Relaxed crystal structures

Ta3Nb3Ga2 (R32), relaxed in r2SCAN:
{"group": "R32", "cell": {"a": 7.297, "c": 8.946}, "sites": [["Ga", "6c", 0, 0, 0.2515], ["Ta", "9d", 0.7521, 0, 0], ["Nb", "9e", 0.2517, 0, 0.5]]}

TiTa (P4/nmm), relaxed in r2SCAN:
{"group": "P4/nmm", "origin": 2, "cell": {"a": 3.322, "c": 6.46}, "sites": [["Ta", "2c", 0.25, 0.25, 0.1216], ["Ti", "2c", 0.25, 0.25, 0.6293]]}

Ta3Nb3Sn2 (Pmm2), relaxed in r2SCAN:
{"group": "Pmm2", "cell": {"a": 5.236, "b": 5.363, "c": 5.297}, "sites": [["Sn", "1a", 0, 0, 0], ["Sn", "1d", 0.5, 0.5, 0.5031], ["Nb", "2e", 0.2546, 0, 0.5001], ["Ta", "2h", 0.5, 0.2526, 0.003], ["Ta", "1b", 0, 0.5, 0.2445], ["Nb", "1b", 0, 0.5, 0.7573]]}

Ta3Nb3Sn2 (Amm2), relaxed in r2SCAN:
{"group": "Amm2", "cell": {"a": 4.809, "b": 6.317, "c": 9.83}, "sites": [["Ta", "2a", 0, 0, 0.134], ["Nb", "4d", 0, 0.2529, 0.3993], ["Sn", "2a", 0, 0, 0.6533], ["Nb", "2b", 0.5, 0, 0.8651], ["Ta", "4e", 0.5, 0.2564, 0.6001], ["Sn", "2b", 0.5, 0, 0.347]]}
